Relaxed surfaces of Ir4Al13 (C2/m)

Miller indices refer to the conventional cell with roughly a = 15.6 Å, b = 8.4 Å, c = 12.7 Å, beta = 108.0°. A slab's termination, or an adsorbate's site, needn't be the most stable one. Unless it was free, the lattice is the bulk crystal's, which may come from another functional.

A (31-1) slab (117 Al and 36 Ir atoms), relaxed in r2SCAN with the first 58 atoms held:
153
Lattice="13.3609 0 0 -6.2716 13.5331 0 0 0 27.774" pbc="T T F"
Ir 9.655 1.562 11.545
Al 1.532 6.039 11.565
Al 8.188 6.267 11.584
Al 0 0 11.684
Al -1.099 7.266 11.785
Al 5.557 7.494 11.803
Ir -2.566 11.972 11.823
Al 1.112 2.691 12.03
Al -1.032 9.954 12.187
Ir -0.558 4.72 12.303
Al -4.865 11.16 12.42
Al 3.808 3.259 12.631
Al 6.075 4.75 12.621
Ir 1.525 10.694 12.62
Al -3.826 8.529 12.656
Al 2.095 13.239 12.676
Al 6.188 1.764 12.774
Al 2.869 8.455 12.789
Al 2.582 0.148 13.039
Ir 3.79 6.022 12.973
Al 10.838 3.351 13.194
Al -0.463 12.475 13.163
Al 10.496 6.017 13.332
Al 11.003 0.422 13.375
Al 3.957 11.136 13.432
Ir 8.448 4.577 13.517
Al 6.967 9.32 13.58
Ir 6.32 11.968 13.607
Al 1.864 4.684 13.84
Al 8.801 2.051 13.934
Ir -1.927 8.3 14.167
Al -2.573 10.949 14.194
Ir 2.217 2.159 14.257
Al 0.437 9.132 14.342
Al 0.169 0.719 14.442
Al -0.338 6.313 14.399
Al -0.172 3.385 14.58
Al 4.857 7.794 14.611
Al 8.083 6.588 14.735
Ir 6.875 0.713 14.801
Al 4.477 4.971 15
Al 1.525 11.813 14.985
Al 6.857 3.477 15.143
Al 2.299 7.03 15.098
Al -5.142 11.739 15.118
Al 4.59 1.985 15.153
Ir 2.868 9.575 15.154
Al -4.102 9.108 15.354
Ir 11.223 2.015 15.471
Al 5.426 10.314 15.587
Al 9.553 4.045 15.744
Ir 6.959 8.297 15.951
Al -1.164 12.774 15.971
Al 5.492 13.003 15.989
Al -2.696 6.735 16.09
Al 2.477 0.468 16.19
Al 9.133 0.696 16.209
Ir 1.01 5.174 16.229
Al 9.533 7.018 7.344
Al -2.016 12.964 7.335
Al 1.976 3.46 7.378
Al 10.905 4.825 7.515
Al 1.862 0.747 7.626
Al -3.033 9.488 7.727
Ir -0.024 4.987 7.87
Ir -4.078 11.725 8.129
Al -0.582 7.256 8.25
Al 5.453 1.8 8.319
Al -0.923 2.681 8.258
Al 0.41 10.291 8.319
Al 2.52 12.067 8.295
Ir 4.224 4.093 8.385
Al 4.847 6.463 8.406
Al 2.874 9.318 8.421
Al 2.222 5.878 8.568
Ir 0.14 12.92 8.623
Al 7.344 10.237 8.705
Al 6.895 12.821 8.723
Al 6.67 4.385 8.937
Al 7.383 7.248 9.006
Ir 4.812 11.287 9.095
Ir 9.007 5.293 9.239
Al 9.917 2.895 9.271
Al -1.757 11.46 9.377
Al 5.322 8.849 9.515
Ir -1.358 8.972 9.752
Ir 0.665 1.498 9.855
Al 3.053 2.453 9.872
Al 0.645 4.098 9.962
Al 4.426 13.504 9.992
Al 7.563 1.084 10.123
Al -1.889 5.085 10.101
Al -3.373 7.493 10.076
Al -3.979 13.131 10.117
Al -3.77 10.212 10.235
Ir 3.28 7.564 10.326
Al 4.018 5.032 10.61
Al 4.994 0.328 10.676
Al 1.044 8.836 10.652
Al 0.775 11.835 10.66
Ir 5.531 2.851 10.77
Al 3.313 10.323 10.831
Al 11.954 2.478 10.974
Al 8.121 3.595 11.138
Ir 7.627 8.852 11.127
Al 5.966 10.881 11.303
Al -1.566 9.411 16.457
Al 2.585 3.169 16.644
Ir -3.247 11.437 16.678
Al -1.288 4.339 16.821
Al 1.073 9.973 16.942
Al -0.24 1.757 17.043
Ir 5.143 3.91 17.007
Al 5.669 6.414 17.079
Al 3.552 8.411 17.118
Al 3.348 11.449 17.125
Al 6.576 1.684 17.159
Al 8.119 10.097 17.529
Ir 1.108 12.723 17.468
Al 8.394 7.155 17.649
Al 3.106 5.656 17.663
Al 0.017 6.778 17.808
Al 10.298 2.558 17.857
Al 7.647 4.242 17.852
Ir 9.999 5.225 17.932
Al -5.598 12.818 17.952
Ir 5.733 11.362 18.07
Al 6.109 8.804 18.303
Al -0.952 11.452 18.287
Ir 1.71 1.519 18.465
Al 0.782 3.926 18.581
Ir -0.424 8.997 18.668
Al -3.009 13.126 18.769
Al 4.005 2.403 18.878
Al -2.948 9.977 18.987
Al -2.465 7.415 19.069
Al 8.432 0.941 19.202
Ir 4.246 7.363 19.155
Al 5.813 0.292 19.404
Ir 6.449 2.663 19.375
Al 5.24 4.96 19.449
Al 1.509 10.962 19.354
Al 1.867 8.227 19.502
Al 3.983 9.984 19.45
Al 4.833 13.08 19.497
Al -1.777 4.097 19.605
Ir 8.467 8.551 19.636
Al -0.273 1.745 19.939
Al 7.209 10.615 20.038
Ir 10.642 1.792 20.085
Al 8.805 6.043 20.135
Al 8.69 3.381 20.327
Al 6.386 7.379 20.428

A (111) slab (78 Al and 24 Ir atoms), relaxed in r2SCAN with the first 42 atoms held:
102
Lattice="8.8546 0 0 0.6088 15.2654 0 0 0 27.2475" pbc="T T F"
Al 0.526 5.764 11.126
Al 7.643 11.714 11.105
Al 4.059 10.622 11.209
Al 5.392 13.332 11.16
Al 0.968 13.484 11.289
Ir 1.303 1.724 11.915
Al 6.364 9.484 11.92
Al 6.824 5.162 12.203
Al 1.337 10.79 12.222
Ir 3.061 12.788 12.195
Al 7.809 0.782 12.301
Al 4.503 7.441 12.343
Ir 5.915 2.738 12.507
Al 4.068 4.557 12.638
Ir 2.22 6.375 12.768
Al 3.633 1.673 12.932
Al 9.181 8.332 12.974
Al 1.312 3.951 13.073
Ir 5.684 11.591 13.08
Al 7.408 13.588 13.053
Ir 6.832 7.39 13.36
Al 2.38 14.895 13.355
Al 7.776 10.895 13.987
Al 7.61 3.35 14.149
Al 3.352 11.047 14.115
Al 4.686 13.757 14.066
Al 8.794 5.933 14.195
Al 1.102 12.665 14.17
Al 5.972 0.688 14.303
Al 5.365 9.162 14.404
Al 2.623 8.194 14.453
Al 1.227 1.75 14.618
Ir 8.946 14.95 14.553
Al 5.671 5.823 14.723
Ir 1.007 10.148 14.849
Al 4.956 3.071 14.907
Al 2.623 5.335 15.067
Ir 3.541 0.653 15.367
Al 7.962 8.293 15.452
Al 5.57 11.529 15.716
Ir 0.527 3.904 15.801
Al 2.054 14.487 16.101
Al 5.811 4.169 7.477
Ir 0.224 0.842 7.555
Al 1.865 2.647 7.574
Al 3.018 15.141 7.857
Al 7.936 2.951 8.118
Al 6.767 0.211 8.161
Al 4.539 1.897 8.345
Al 2.863 7.524 8.262
Al 0.632 13.675 8.344
Al 1.192 5.196 8.439
Ir 3.514 4.221 8.595
Al 6.534 12.675 8.617
Al 8.891 11.103 8.722
Al 5.37 6.316 8.817
Al 9.095 7.568 8.976
Ir 5.11 14.73 9.026
Al 6.324 9.996 9.255
Ir 7.67 5.211 9.488
Al 3.177 12.949 9.509
Al 0.197 0.692 9.909
Ir 4.567 8.372 10.015
Al 5.563 3.773 10.171
Al 3.219 5.992 10.419
Ir 7.71 14.213 10.484
Al 2.613 3.21 10.561
Al 6.958 7.414 10.62
Ir 8.633 9.46 10.551
Al 5.515 0.888 10.867
Al 2.139 8.444 10.856
Al 3.403 15.231 10.878
Al 8.22 3.208 11.098
Al 7.928 1.46 16.258
Ir 3.708 9.671 16.302
Al 7.929 13.743 16.338
Al 2.718 2.74 16.562
Ir 4.708 4.957 16.722
Al 2.009 11.531 16.778
Al 3.655 7.228 16.885
Al 7.103 3.861 16.951
Al 8.239 10.576 16.984
Al 1.415 8.759 17.085
Al 4.662 14.006 17.072
Al 0.339 6.103 17.21
Al 4.906 1.353 17.352
Al 5.85 9.53 17.6
Al 6.302 6.51 17.737
Ir 6.621 12.364 17.748
Ir 7.951 8.19 17.793
Al 2.511 4.924 18.156
Al 4.193 11.697 18.249
Ir 2.329 13.483 18.239
Al 0.6 2.864 18.364
Ir 7.144 1.78 18.527
Al 0.069 0.032 18.749
Al 8.926 12.611 18.72
Al 5.323 3.625 18.833
Al 6.787 14.603 18.904
Ir 3.074 2.634 18.97
Al 2.842 0.207 19.103
Al 5.053 1.409 20.044

A (11-1) slab (78 Al and 24 Ir atoms), relaxed in RPBE:
102
Lattice="8.9516 0 0 1.3306 13.4582 0 0 0 27.9785" pbc="T T F"
Al 5.154 2.012 7.351
Al 2.811 11.565 7.526
Al 1.161 3.768 7.555
Al 0.56 0.938 7.967
Al 7.322 3.295 8.046
Ir 8.423 5.498 7.978
Al 9.285 12.125 8.242
Al 7.266 10.175 8.277
Ir 2.841 2.12 8.365
Al 3.218 8.932 8.365
Al 1.588 6.66 8.473
Al 6.437 12.911 8.451
Al 3.778 4.399 8.629
Ir 4.912 10.913 8.751
Al 6.09 5.878 8.86
Ir 9.734 9.716 8.933
Ir 7.097 0.927 9.02
Al 8.099 7.739 9.216
Al 3.961 13.287 9.557
Ir 3.749 6.656 9.753
Al 5.441 8.682 9.794
Al 4.848 2.127 10.036
Al 1.57 2.533 10.335
Al 8.489 5.201 10.333
Al 2.759 10.884 10.252
Al 10.271 13.42 10.6
Al 1.877 8.32 10.782
Al 8.773 10.729 10.867
Al 7.508 2.469 11.049
Al 5.493 11.551 11.086
Al 6.172 0.065 11.238
Al 4.795 4.807 11.368
Ir 6.402 6.896 11.358
Al 2.063 5.71 11.551
Ir 0.511 3.72 12.145
Al 3.596 0.775 12.248
Al 8.597 7.425 12.214
Ir 3.176 12.51 12.185
Al 4.074 7.527 12.277
Ir 5.343 2.549 12.603
Al 7.164 4.832 12.65
Al 6.354 9.196 12.646
Ir 7.491 11.495 12.761
Al 0.885 1.355 12.983
Al 2.778 10.144 13.018
Al 2.912 3.511 13.144
Al 9.818 12.424 13.318
Ir 1.715 7.773 13.415
Al 5.109 11.381 13.815
Al 8.95 9.717 13.895
Al 6.074 0.477 13.972
Al 7.684 2.69 14.007
Al 6.139 6.908 14.083
Al 1.028 5.244 14.163
Ir 4.422 8.852 14.563
Al 5.27 4.201 14.66
Al 3.225 13.114 14.834
Al 3.921 1.812 14.995
Al 3.359 6.481 14.96
Ir 7.598 5.131 15.218
Al 8.735 7.429 15.332
Al 7.924 11.793 15.329
Ir 8.415 0.619 15.376
Al 1.21 2.392 15.731
Al 2.063 9.099 15.701
Ir 2.961 4.115 15.793
Al 6.492 9.201 15.764
Ir 5.626 12.905 15.833
Al 4.074 10.915 16.427
Ir 8.686 9.729 16.62
Al 1.342 11.819 16.611
Al 7.586 3.102 16.74
Al 6.25 0.698 16.93
Al 0.644 5.074 16.892
Al 6.315 5.897 17.111
Al 4.26 8.306 17.197
Al 4.818 3.206 17.378
Al 3.237 0.634 17.643
Al 6.599 11.424 17.646
Al 3.378 5.741 17.727
Al 8.91 1.04 17.942
Al 9.647 7.943 18.185
Ir 2.388 9.969 18.226
Al 2.176 3.338 18.422
Al 6.99 8.887 18.762
Ir 6.66 2.24 18.959
Ir 5.355 6.909 19.046
Al 8.999 10.747 19.119
Ir 1.225 5.712 19.227
Al 2.359 12.226 19.35
Al 8.652 3.715 19.528
Al 4.548 9.965 19.505
Ir 1.965 1.047 19.613
Al 2.919 7.693 19.613
Al 5.804 4.5 19.736
Al 7.823 6.45 19.701
Al 7.767 13.33 19.932
Al 4.246 2.229 20.012
Ir 6.666 11.127 20.001
Al 4.976 12.857 20.424
Al 3.326 5.061 20.453
Al 8.604 1.155 20.628

A (11-1) slab with N added as an adsorbate (78 Al, 24 Ir and 1 N atoms), relaxed in RPBE with the first 77 atoms held:
103
Lattice="8.9516 0 0 1.3306 13.4582 0 0 0 27.9785" pbc="T T F"
Al 5.154 2.012 6.101
Al 1.161 3.768 6.305
Al 2.811 11.565 6.276
Al 0.56 0.938 6.717
Ir 8.423 5.498 6.728
Al 7.322 3.295 6.796
Al 7.266 10.175 7.027
Al 9.285 12.125 6.992
Ir 2.841 2.12 7.115
Al 3.218 8.932 7.115
Al 1.588 6.66 7.223
Al 6.437 12.911 7.201
Al 3.778 4.399 7.379
Ir 4.912 10.913 7.501
Al 6.09 5.878 7.61
Ir 9.734 9.716 7.683
Ir 7.097 0.927 7.77
Al 8.099 7.739 7.966
Al 3.961 13.287 8.307
Ir 3.749 6.656 8.503
Al 5.441 8.682 8.544
Al 4.848 2.127 8.786
Al 2.759 10.884 9.002
Al 1.57 2.533 9.085
Al 8.489 5.201 9.083
Al 10.271 13.42 9.35
Al 1.877 8.32 9.532
Al 8.773 10.729 9.617
Al 7.508 2.469 9.799
Al 5.493 11.551 9.836
Al 6.172 0.065 9.988
Al 4.795 4.807 10.118
Ir 6.402 6.896 10.108
Al 2.063 5.71 10.301
Ir 0.511 3.72 10.895
Ir 3.176 12.51 10.935
Al 3.596 0.775 10.998
Al 8.597 7.425 10.964
Al 4.074 7.527 11.027
Ir 5.343 2.549 11.353
Al 7.164 4.832 11.4
Al 6.354 9.196 11.396
Ir 7.491 11.495 11.511
Al 0.885 1.355 11.733
Al 2.778 10.144 11.768
Al 2.912 3.511 11.894
Al 9.818 12.424 12.068
Ir 1.715 7.773 12.165
Al 8.95 9.717 12.645
Al 5.109 11.381 12.565
Al 6.074 0.477 12.722
Al 7.684 2.69 12.757
Al 6.139 6.908 12.833
Al 1.028 5.244 12.913
Ir 4.422 8.852 13.313
Al 5.27 4.201 13.41
Al 3.225 13.114 13.584
Al 3.921 1.812 13.745
Al 3.359 6.481 13.71
Ir 7.598 5.131 13.968
Ir 8.415 0.619 14.126
Al 8.735 7.429 14.082
Al 7.924 11.793 14.079
Al 1.21 2.392 14.481
Ir 2.961 4.115 14.543
Al 2.063 9.099 14.451
Al 6.492 9.201 14.514
Ir 5.626 12.905 14.583
Al 4.074 10.915 15.177
Ir 8.686 9.729 15.37
Al 1.342 11.819 15.361
Al 7.586 3.102 15.49
Al 0.644 5.074 15.642
Al 6.25 0.698 15.68
Al 6.315 5.897 15.861
Al 4.26 8.306 15.947
Al 4.818 3.206 16.128
Al 3.281 0.625 16.428
Al 6.593 11.411 16.391
Al 3.362 5.749 16.475
Al 8.923 1.044 16.686
Al 9.618 7.933 16.933
Ir 2.372 9.97 16.979
Al 2.127 3.318 17.149
Al 6.969 8.873 17.518
Ir 6.67 2.224 17.669
Ir 5.328 6.881 17.802
Al 8.988 10.746 17.871
Ir 1.23 5.705 17.971
Al 2.36 12.235 18.091
Al 4.538 10.013 18.238
Al 8.627 3.721 18.306
Al 2.91 7.743 18.342
Ir 1.974 1.056 18.359
Al 7.806 6.443 18.477
Al 5.817 4.468 18.651
Ir 6.665 11.132 18.749
Al 7.732 13.357 18.713
Al 4.264 2.215 18.949
Al 4.964 12.858 19.198
Al 3.298 5.26 19.267
Al 8.596 1.152 19.365
N 4.406 3.896 19.74

A (11-1) slab with N added as an adsorbate (78 Al, 24 Ir and 1 N atoms), relaxed in RPBE with the first 77 atoms held:
103
Lattice="8.9516 0 0 1.3306 13.4582 0 0 0 27.9785" pbc="T T F"
Al 5.154 2.012 6.101
Al 1.161 3.768 6.305
Al 2.811 11.565 6.276
Al 0.56 0.938 6.717
Ir 8.423 5.498 6.728
Al 7.322 3.295 6.796
Al 7.266 10.175 7.027
Al 9.285 12.125 6.992
Ir 2.841 2.12 7.115
Al 3.218 8.932 7.115
Al 1.588 6.66 7.223
Al 6.437 12.911 7.201
Al 3.778 4.399 7.379
Ir 4.912 10.913 7.501
Al 6.09 5.878 7.61
Ir 9.734 9.716 7.683
Ir 7.097 0.927 7.77
Al 8.099 7.739 7.966
Al 3.961 13.287 8.307
Ir 3.749 6.656 8.503
Al 5.441 8.682 8.544
Al 4.848 2.127 8.786
Al 2.759 10.884 9.002
Al 1.57 2.533 9.085
Al 8.489 5.201 9.083
Al 10.271 13.42 9.35
Al 1.877 8.32 9.532
Al 8.773 10.729 9.617
Al 7.508 2.469 9.799
Al 5.493 11.551 9.836
Al 6.172 0.065 9.988
Al 4.795 4.807 10.118
Ir 6.402 6.896 10.108
Al 2.063 5.71 10.301
Ir 0.511 3.72 10.895
Ir 3.176 12.51 10.935
Al 3.596 0.775 10.998
Al 8.597 7.425 10.964
Al 4.074 7.527 11.027
Ir 5.343 2.549 11.353
Al 7.164 4.832 11.4
Al 6.354 9.196 11.396
Ir 7.491 11.495 11.511
Al 0.885 1.355 11.733
Al 2.778 10.144 11.768
Al 2.912 3.511 11.894
Al 9.818 12.424 12.068
Ir 1.715 7.773 12.165
Al 8.95 9.717 12.645
Al 5.109 11.381 12.565
Al 6.074 0.477 12.722
Al 7.684 2.69 12.757
Al 6.139 6.908 12.833
Al 1.028 5.244 12.913
Ir 4.422 8.852 13.313
Al 5.27 4.201 13.41
Al 3.225 13.114 13.584
Al 3.921 1.812 13.745
Al 3.359 6.481 13.71
Ir 7.598 5.131 13.968
Ir 8.415 0.619 14.126
Al 8.735 7.429 14.082
Al 7.924 11.793 14.079
Al 1.21 2.392 14.481
Ir 2.961 4.115 14.543
Al 2.063 9.099 14.451
Al 6.492 9.201 14.514
Ir 5.626 12.905 14.583
Al 4.074 10.915 15.177
Ir 8.686 9.729 15.37
Al 1.342 11.819 15.361
Al 7.586 3.102 15.49
Al 0.644 5.074 15.642
Al 6.25 0.698 15.68
Al 6.315 5.897 15.861
Al 4.26 8.306 15.947
Al 4.818 3.206 16.128
Al 3.268 0.57 16.416
Al 6.63 11.397 16.402
Al 3.358 5.765 16.459
Al 9.028 1.163 16.618
Al 9.608 7.971 16.972
Ir 2.292 10.02 16.987
Al 2.195 3.364 17.163
Al 6.961 8.883 17.548
Ir 6.716 2.166 17.75
Ir 5.334 6.875 17.797
Ir 1.224 5.711 17.972
Al 4.43 9.999 18.248
Al 9.014 10.805 18.204
Al 2.309 12.267 18.17
Ir 2.022 1.09 18.342
Al 8.686 3.684 18.312
Al 7.817 6.447 18.444
Al 2.892 7.712 18.356
Al 5.835 4.465 18.474
Al 7.725 13.231 18.557
Al 4.274 2.253 18.79
Ir 6.535 11.075 18.758
N 9.523 12.56 18.97
Al 8.644 0.968 19.222
Al 3.37 5.111 19.169
Al 4.945 12.867 19.226
